Relaxed structures from a DFT study of these cases:
- the reaction AcOH → OAc* + H* (by O-H scission; AcOH = acetic acid) on bare Cu(111)
- the reaction AcOH → C2H3O2* + H* (by C-H scission; AcOH = acetic acid) on bare Cu(111)
- acetic acid adsorbed on bare Cu(111)

They can include metastable forms and reference structures, such as a clean host or a free molecule. Learned potentials proposed many of the starting structures, and made any amorphous part.

A slab (C2Cu64H4O2), relaxed in r2SCAN+rVV10 with the first 32 atoms held:
72
Lattice="10.07 0 0 -5.035 8.7209 0 0 0 25" pbc="T T F"
Cu 0 1.454 6
Cu 2.518 1.454 6
Cu 5.035 1.454 6
Cu 7.552 1.454 6
Cu -1.259 3.634 6
Cu 1.259 3.634 6
Cu 3.776 3.634 6
Cu 6.294 3.634 6
Cu -2.518 5.814 6
Cu 0 5.814 6
Cu 2.518 5.814 6
Cu 5.035 5.814 6
Cu -3.776 7.994 6
Cu -1.259 7.994 6
Cu 1.259 7.994 6
Cu 3.776 7.994 6
Cu 1.259 0.727 8.056
Cu 3.776 0.727 8.056
Cu 6.294 0.727 8.056
Cu 8.811 0.727 8.056
Cu 0 2.907 8.056
Cu 2.518 2.907 8.056
Cu 5.035 2.907 8.056
Cu 7.552 2.907 8.056
Cu -1.259 5.087 8.056
Cu 1.259 5.087 8.056
Cu 3.776 5.087 8.056
Cu 6.294 5.087 8.056
Cu -2.518 7.267 8.056
Cu 0 7.267 8.056
Cu 2.518 7.267 8.056
Cu 5.035 7.267 8.056
Cu 7.546 0.007 10.094
Cu 10.061 0.007 10.094
Cu 1.248 2.185 10.091
Cu 3.768 2.187 10.089
Cu 6.289 2.185 10.092
Cu 8.804 2.184 10.098
Cu -0.009 4.363 10.095
Cu 2.51 4.364 10.101
Cu 5.027 4.364 10.101
Cu 7.545 4.363 10.095
Cu 1.252 6.545 10.098
Cu 3.768 6.546 10.1
Cu 6.285 6.546 10.098
Cu -1.267 6.56 10.13
Cu -2.513 8.717 10.126
Cu -0.021 8.717 10.125
Cu -0.01 1.46 12.135
Cu 2.502 1.482 12.115
Cu 5.03 1.481 12.114
Cu 7.543 1.46 12.134
Cu -1.269 3.636 12.134
Cu 1.249 3.637 12.141
Cu 3.766 3.637 12.145
Cu 6.284 3.637 12.142
Cu -2.545 5.8 12.119
Cu 0.008 5.799 12.119
Cu 2.513 5.816 12.139
Cu 5.02 5.817 12.139
Cu -3.809 8 12.123
Cu 1.272 8 12.121
Cu 3.767 8.001 12.14
Cu -1.27 8.014 12.257
H 3.768 1.326 14.209
O -1.254 7.703 14.319
O 3.78 1.067 15.167
C -1.244 8.474 15.274
H -1.236 6.913 16.711
C -1.214 7.997 16.687
H -2.065 8.41 17.228
H -0.31 8.369 17.171

A slab (C2Cu64H4O2), relaxed in r2SCAN+rVV10 with the first 32 atoms held:
72
Lattice="10.07 0 0 -5.035 8.7209 0 0 0 25" pbc="T T F"
Cu 0 1.454 6
Cu 2.518 1.454 6
Cu 5.035 1.454 6
Cu 7.552 1.454 6
Cu -1.259 3.634 6
Cu 1.259 3.634 6
Cu 3.776 3.634 6
Cu 6.294 3.634 6
Cu -2.518 5.814 6
Cu 0 5.814 6
Cu 2.518 5.814 6
Cu 5.035 5.814 6
Cu -3.776 7.994 6
Cu -1.259 7.994 6
Cu 1.259 7.994 6
Cu 3.776 7.994 6
Cu 1.259 0.727 8.056
Cu 3.776 0.727 8.056
Cu 6.294 0.727 8.056
Cu 8.811 0.727 8.056
Cu 0 2.907 8.056
Cu 2.518 2.907 8.056
Cu 5.035 2.907 8.056
Cu 7.552 2.907 8.056
Cu -1.259 5.087 8.056
Cu 1.259 5.087 8.056
Cu 3.776 5.087 8.056
Cu 6.294 5.087 8.056
Cu -2.518 7.267 8.056
Cu 0 7.267 8.056
Cu 2.518 7.267 8.056
Cu 5.035 7.267 8.056
Cu 2.509 0.004 10.099
Cu 5.027 0.005 10.101
Cu 7.546 0.001 10.091
Cu 10.061 0.002 10.094
Cu -1.265 2.2 10.125
Cu 1.251 2.184 10.098
Cu 3.769 2.185 10.101
Cu 6.283 2.183 10.088
Cu -2.511 4.358 10.126
Cu -0.021 4.358 10.131
Cu 2.51 4.366 10.095
Cu 5.025 4.368 10.091
Cu -1.268 6.546 10.098
Cu 1.253 6.545 10.095
Cu 3.769 6.545 10.098
Cu 6.283 6.544 10.094
Cu 0.001 1.439 12.121
Cu 7.525 1.443 12.113
Cu 2.513 1.456 12.138
Cu 5.026 1.46 12.144
Cu 1.275 3.634 12.12
Cu 3.768 3.641 12.141
Cu 6.261 3.633 12.114
Cu -2.539 5.839 12.123
Cu -0.002 5.844 12.119
Cu 2.51 5.821 12.133
Cu 5.024 5.819 12.135
Cu -3.788 7.999 12.139
Cu -1.269 8.006 12.138
Cu 1.251 8.001 12.141
Cu 3.765 7.999 12.134
Cu -1.281 3.633 12.259
H 7.018 2.614 14.2
O -1.013 3.77 14.321
O 7.243 2.735 15.159
C -1.684 3.381 15.273
C -1.272 3.605 16.689
H -0.317 4.119 16.719
H -1.207 2.646 17.203
H -2.036 4.194 17.197

A slab (C2Cu64H4O2), relaxed in r2SCAN+rVV10 with the first 32 atoms held:
72
Lattice="10.07 0 0 -5.035 8.7209 0 0 0 25" pbc="T T F"
Cu 0 1.454 6
Cu 2.518 1.454 6
Cu 5.035 1.454 6
Cu 7.552 1.454 6
Cu -1.259 3.634 6
Cu 1.259 3.634 6
Cu 3.776 3.634 6
Cu 6.294 3.634 6
Cu -2.518 5.814 6
Cu 0 5.814 6
Cu 2.518 5.814 6
Cu 5.035 5.814 6
Cu -3.776 7.994 6
Cu -1.259 7.994 6
Cu 1.259 7.994 6
Cu 3.776 7.994 6
Cu 1.259 0.727 8.056
Cu 3.776 0.727 8.056
Cu 6.294 0.727 8.056
Cu 8.811 0.727 8.056
Cu 0 2.907 8.056
Cu 2.518 2.907 8.056
Cu 5.035 2.907 8.056
Cu 7.552 2.907 8.056
Cu -1.259 5.087 8.056
Cu 1.259 5.087 8.056
Cu 3.776 5.087 8.056
Cu 6.294 5.087 8.056
Cu -2.518 7.267 8.056
Cu 0 7.267 8.056
Cu 2.518 7.267 8.056
Cu 5.035 7.267 8.056
Cu 2.509 0.007 10.095
Cu 10.063 0.007 10.095
Cu 1.251 2.187 10.099
Cu 3.766 2.185 10.095
Cu 6.286 2.184 10.099
Cu 8.806 2.185 10.094
Cu -0.007 4.361 10.089
Cu 2.509 4.362 10.09
Cu 5.026 4.366 10.1
Cu 7.546 4.365 10.1
Cu -1.268 6.545 10.094
Cu 3.77 6.545 10.095
Cu 6.286 6.546 10.1
Cu 1.252 6.563 10.12
Cu 0.005 8.718 10.13
Cu 2.498 8.718 10.13
Cu -0.006 1.461 12.135
Cu 2.506 1.461 12.136
Cu 5.014 1.482 12.12
Cu 7.556 1.482 12.118
Cu -1.265 3.64 12.14
Cu 1.249 3.642 12.14
Cu 3.764 3.641 12.14
Cu 6.285 3.646 12.137
Cu -2.529 5.818 12.138
Cu -0.019 5.8 12.11
Cu 2.519 5.8 12.115
Cu 5.028 5.818 12.139
Cu -3.786 8 12.141
Cu -1.292 7.994 12.123
Cu 3.791 7.994 12.122
Cu 1.249 7.985 12.256
H 1.183 5.946 14.189
O 1.274 8.288 14.315
O 1.182 6.2 15.15
C 1.224 7.512 15.265
H 6.582 0.287 16.735
C 1.177 7.988 16.678
H 0.134 7.971 17.005
H 1.741 7.323 17.328

A slab (C2Cu64H4O2), relaxed in r2SCAN+rVV10 with the first 32 atoms held:
72
Lattice="10.07 0 0 -5.035 8.7209 0 0 0 25" pbc="T T F"
Cu 0 1.454 6
Cu 2.518 1.454 6
Cu 5.035 1.454 6
Cu 7.552 1.454 6
Cu -1.259 3.634 6
Cu 1.259 3.634 6
Cu 3.776 3.634 6
Cu 6.294 3.634 6
Cu -2.518 5.814 6
Cu 0 5.814 6
Cu 2.518 5.814 6
Cu 5.035 5.814 6
Cu -3.776 7.994 6
Cu -1.259 7.994 6
Cu 1.259 7.994 6
Cu 3.776 7.994 6
Cu 1.259 0.727 8.056
Cu 3.776 0.727 8.056
Cu 6.294 0.727 8.056
Cu 8.811 0.727 8.056
Cu 0 2.907 8.056
Cu 2.518 2.907 8.056
Cu 5.035 2.907 8.056
Cu 7.552 2.907 8.056
Cu -1.259 5.087 8.056
Cu 1.259 5.087 8.056
Cu 3.776 5.087 8.056
Cu 6.294 5.087 8.056
Cu -2.518 7.267 8.056
Cu 0 7.267 8.056
Cu 2.518 7.267 8.056
Cu 5.035 7.267 8.056
Cu 2.509 0.006 10.096
Cu 10.065 0.007 10.091
Cu 1.251 2.185 10.097
Cu 3.767 2.185 10.095
Cu 6.287 2.185 10.098
Cu 8.806 2.184 10.094
Cu -0.006 4.362 10.093
Cu 2.509 4.362 10.092
Cu 5.027 4.366 10.101
Cu 7.546 4.365 10.1
Cu -1.266 6.545 10.098
Cu 3.771 6.544 10.088
Cu 6.285 6.545 10.101
Cu 1.25 6.56 10.124
Cu 0.005 8.718 10.131
Cu 2.496 8.718 10.125
Cu -0.007 1.459 12.134
Cu 2.505 1.461 12.135
Cu 5.018 1.486 12.12
Cu 7.553 1.478 12.124
Cu -1.267 3.638 12.14
Cu 1.25 3.637 12.134
Cu 3.765 3.641 12.142
Cu 6.285 3.647 12.137
Cu -2.532 5.817 12.139
Cu -0.02 5.798 12.118
Cu 2.527 5.803 12.115
Cu 5.024 5.821 12.144
Cu -3.787 8.001 12.142
Cu -1.295 7.996 12.12
Cu 3.789 7.994 12.114
Cu 1.264 7.995 12.255
H 3.049 7.05 14.199
O 0.939 8.065 14.31
O 2.779 7.081 15.154
C 1.584 7.627 15.26
C 1.059 7.64 16.654
H 0.21 8.313 16.722
H 0.735 6.626 16.902
H 1.844 7.916 17.355

A slab (C2Cu64H4O2), relaxed in r2SCAN+rVV10 with the first 32 atoms held:
72
Lattice="10.07 0 0 -5.035 8.7209 0 0 0 25" pbc="T T F"
Cu 0 1.454 6
Cu 2.518 1.454 6
Cu 5.035 1.454 6
Cu 7.552 1.454 6
Cu -1.259 3.634 6
Cu 1.259 3.634 6
Cu 3.776 3.634 6
Cu 6.294 3.634 6
Cu -2.518 5.814 6
Cu 0 5.814 6
Cu 2.518 5.814 6
Cu 5.035 5.814 6
Cu -3.776 7.994 6
Cu -1.259 7.994 6
Cu 1.259 7.994 6
Cu 3.776 7.994 6
Cu 1.259 0.727 8.056
Cu 3.776 0.727 8.056
Cu 6.294 0.727 8.056
Cu 8.811 0.727 8.056
Cu 0 2.907 8.056
Cu 2.518 2.907 8.056
Cu 5.035 2.907 8.056
Cu 7.552 2.907 8.056
Cu -1.259 5.087 8.056
Cu 1.259 5.087 8.056
Cu 3.776 5.087 8.056
Cu 6.294 5.087 8.056
Cu -2.518 7.267 8.056
Cu 0 7.267 8.056
Cu 2.518 7.267 8.056
Cu 5.035 7.267 8.056
Cu 2.506 0.004 10.094
Cu 5.027 0.005 10.094
Cu 7.548 0.005 10.09
Cu 10.06 0.004 10.099
Cu 1.249 2.183 10.096
Cu 3.768 2.184 10.101
Cu 6.286 2.183 10.1
Cu 8.804 2.183 10.095
Cu -0.008 4.379 10.13
Cu 2.51 4.363 10.095
Cu 5.026 4.365 10.1
Cu 7.545 4.364 10.099
Cu -1.255 6.537 10.129
Cu 1.235 6.536 10.119
Cu 3.77 6.547 10.089
Cu 6.284 6.548 10.094
Cu -0.011 1.455 12.135
Cu 2.506 1.459 12.14
Cu 5.025 1.461 12.14
Cu 7.542 1.456 12.141
Cu -1.282 3.618 12.12
Cu 1.264 3.623 12.126
Cu 3.769 3.637 12.137
Cu 6.278 3.635 12.137
Cu -2.556 5.818 12.118
Cu 2.529 5.819 12.113
Cu 5.021 5.821 12.14
Cu -3.79 8.001 12.135
Cu -1.277 8.025 12.118
Cu 1.26 8.017 12.113
Cu 3.763 7.998 12.14
Cu 0.003 5.826 12.256
H 1.825 6.73 14.212
O -0.316 5.779 14.314
O 1.564 6.675 15.168
C 0.354 6.161 15.269
H -1.034 5.48 16.723
C -0.155 6.114 16.669
H -0.422 7.13 16.968
H 0.623 5.768 17.347

A slab (C2Cu64H4O2), relaxed in r2SCAN+rVV10 with the first 32 atoms held:
72
Lattice="10.07 0 0 -5.035 8.7209 0 0 0 25" pbc="T T F"
Cu 0 1.454 6
Cu 2.518 1.454 6
Cu 5.035 1.454 6
Cu 7.552 1.454 6
Cu -1.259 3.634 6
Cu 1.259 3.634 6
Cu 3.776 3.634 6
Cu 6.294 3.634 6
Cu -2.518 5.814 6
Cu 0 5.814 6
Cu 2.518 5.814 6
Cu 5.035 5.814 6
Cu -3.776 7.994 6
Cu -1.259 7.994 6
Cu 1.259 7.994 6
Cu 3.776 7.994 6
Cu 1.259 0.727 8.056
Cu 3.776 0.727 8.056
Cu 6.294 0.727 8.056
Cu 8.811 0.727 8.056
Cu 0 2.907 8.056
Cu 2.518 2.907 8.056
Cu 5.035 2.907 8.056
Cu 7.552 2.907 8.056
Cu -1.259 5.087 8.056
Cu 1.259 5.087 8.056
Cu 3.776 5.087 8.056
Cu 6.294 5.087 8.056
Cu -2.518 7.267 8.056
Cu 0 7.267 8.056
Cu 2.518 7.267 8.056
Cu 5.035 7.267 8.056
Cu 2.511 0.004 10.1
Cu 5.024 0.005 10.09
Cu 7.545 0.006 10.095
Cu 10.064 0.005 10.095
Cu 1.252 2.183 10.095
Cu 3.767 2.183 10.095
Cu 6.286 2.184 10.1
Cu 8.804 2.185 10.1
Cu -0.009 4.364 10.094
Cu 2.51 4.38 10.129
Cu 5.027 4.366 10.099
Cu 7.546 4.366 10.1
Cu -1.269 6.548 10.089
Cu 1.266 6.537 10.12
Cu 3.756 6.539 10.13
Cu 6.287 6.548 10.094
Cu -0.009 1.459 12.141
Cu 2.508 1.457 12.136
Cu 5.025 1.456 12.141
Cu 7.542 1.462 12.139
Cu -1.272 3.638 12.139
Cu 1.231 3.622 12.12
Cu 3.781 3.617 12.119
Cu 6.289 3.637 12.138
Cu -2.525 5.821 12.14
Cu -0.033 5.82 12.113
Cu 5.051 5.82 12.119
Cu -3.782 8.003 12.134
Cu -1.266 7.999 12.14
Cu 1.237 8.018 12.117
Cu 3.773 8.023 12.124
Cu 2.495 5.829 12.253
H 0.748 6.84 14.215
O 2.728 5.59 14.307
O 0.922 6.621 15.167
C 2.022 5.899 15.262
C 2.323 5.443 16.649
H 1.795 4.498 16.808
H 3.389 5.262 16.752
H 1.965 6.158 17.386

A slab (C2Cu64H4O2), relaxed in r2SCAN+rVV10 with the first 32 atoms held:
72
Lattice="10.07 0 0 -5.035 8.7209 0 0 0 25" pbc="T T F"
Cu 0 1.454 6
Cu 2.518 1.454 6
Cu 5.035 1.454 6
Cu 7.552 1.454 6
Cu -1.259 3.634 6
Cu 1.259 3.634 6
Cu 3.776 3.634 6
Cu 6.294 3.634 6
Cu -2.518 5.814 6
Cu 0 5.814 6
Cu 2.518 5.814 6
Cu 5.035 5.814 6
Cu -3.776 7.994 6
Cu -1.259 7.994 6
Cu 1.259 7.994 6
Cu 3.776 7.994 6
Cu 1.259 0.727 8.056
Cu 3.776 0.727 8.056
Cu 6.294 0.727 8.056
Cu 8.811 0.727 8.056
Cu 0 2.907 8.056
Cu 2.518 2.907 8.056
Cu 5.035 2.907 8.056
Cu 7.552 2.907 8.056
Cu -1.259 5.087 8.056
Cu 1.259 5.087 8.056
Cu 3.776 5.087 8.056
Cu 6.294 5.087 8.056
Cu -2.518 7.267 8.056
Cu 0 7.267 8.056
Cu 2.518 7.267 8.056
Cu 5.035 7.267 8.056
Cu -0.01 0.022 10.115
Cu 2.508 0.003 10.093
Cu 5.032 0.004 10.093
Cu 7.549 0.023 10.116
Cu 1.233 2.173 10.123
Cu 3.77 2.187 10.089
Cu 6.307 2.173 10.124
Cu -0.005 4.36 10.084
Cu 2.512 4.366 10.088
Cu 5.028 4.365 10.089
Cu 7.545 4.359 10.085
Cu -3.766 6.533 10.112
Cu -1.265 6.545 10.088
Cu 1.236 6.534 10.112
Cu 3.77 6.551 10.084
Cu 8.805 2.188 10.163
Cu 2.533 1.457 12.119
Cu 5.003 1.458 12.121
Cu 3.768 3.643 12.127
Cu -1.267 3.688 12.143
Cu 1.281 3.656 12.103
Cu 6.254 3.656 12.107
Cu 2.511 5.82 12.126
Cu 5.024 5.82 12.126
Cu -3.768 7.981 12.114
Cu -1.267 8.014 12.121
Cu 1.234 7.982 12.115
Cu 3.768 7.966 12.107
Cu 0.018 1.454 12.226
Cu 7.517 1.457 12.23
Cu -2.526 5.825 12.187
Cu -0.008 5.824 12.188
H -1.27 5.097 13.135
O -0.142 1.561 14.179
O 7.682 1.567 14.183
C 8.806 1.606 14.762
C 8.814 1.751 16.258
H -1.127 2.81 16.492
H -0.414 1.212 16.686
H 7.873 1.415 16.683

A slab (C2Cu64H4O2), relaxed in r2SCAN+rVV10 with the first 32 atoms held:
72
Lattice="10.07 0 0 -5.035 8.7209 0 0 0 25" pbc="T T F"
Cu 0 1.454 6
Cu 2.518 1.454 6
Cu 5.035 1.454 6
Cu 7.552 1.454 6
Cu -1.259 3.634 6
Cu 1.259 3.634 6
Cu 3.776 3.634 6
Cu 6.294 3.634 6
Cu -2.518 5.814 6
Cu 0 5.814 6
Cu 2.518 5.814 6
Cu 5.035 5.814 6
Cu -3.776 7.994 6
Cu -1.259 7.994 6
Cu 1.259 7.994 6
Cu 3.776 7.994 6
Cu 1.259 0.727 8.056
Cu 3.776 0.727 8.056
Cu 6.294 0.727 8.056
Cu 8.811 0.727 8.056
Cu 0 2.907 8.056
Cu 2.518 2.907 8.056
Cu 5.035 2.907 8.056
Cu 7.552 2.907 8.056
Cu -1.259 5.087 8.056
Cu 1.259 5.087 8.056
Cu 3.776 5.087 8.056
Cu 6.294 5.087 8.056
Cu -2.518 7.267 8.056
Cu 0 7.267 8.056
Cu 2.518 7.267 8.056
Cu 5.035 7.267 8.056
Cu 2.514 0.014 10.102
Cu 5.023 0.018 10.099
Cu 7.54 0.002 10.082
Cu 10.062 -0.001 10.086
Cu 1.268 2.179 10.104
Cu 3.774 2.182 10.06
Cu 6.279 2.206 10.137
Cu 8.803 2.179 10.085
Cu -0.008 4.365 10.087
Cu 2.522 4.359 10.096
Cu 7.547 4.36 10.083
Cu -1.285 6.535 10.105
Cu 3.781 6.537 10.113
Cu 6.276 6.525 10.13
Cu 1.249 6.552 10.074
Cu 5.042 4.364 10.158
Cu 0.002 1.449 12.122
Cu 7.552 1.431 12.114
Cu -1.22 3.609 12.104
Cu 1.236 3.645 12.121
Cu 3.735 3.606 12.131
Cu 0.002 5.822 12.11
Cu 2.468 5.825 12.1
Cu -3.783 8.02 12.11
Cu -1.271 7.976 12.116
Cu 1.24 8.005 12.119
Cu 3.75 8.025 12.113
Cu 2.515 1.455 12.182
Cu 5.019 1.459 12.172
Cu 6.381 3.635 12.214
Cu -2.514 5.799 12.157
Cu 4.965 5.865 12.213
H 3.773 2.192 13.125
C 7.03 4.514 14.06
H -2.613 5.534 14.118
O 4.812 5.385 14.211
H 7.678 3.82 14.59
C 5.681 4.559 14.569
O 5.361 3.624 15.47
H 4.407 3.7 15.629
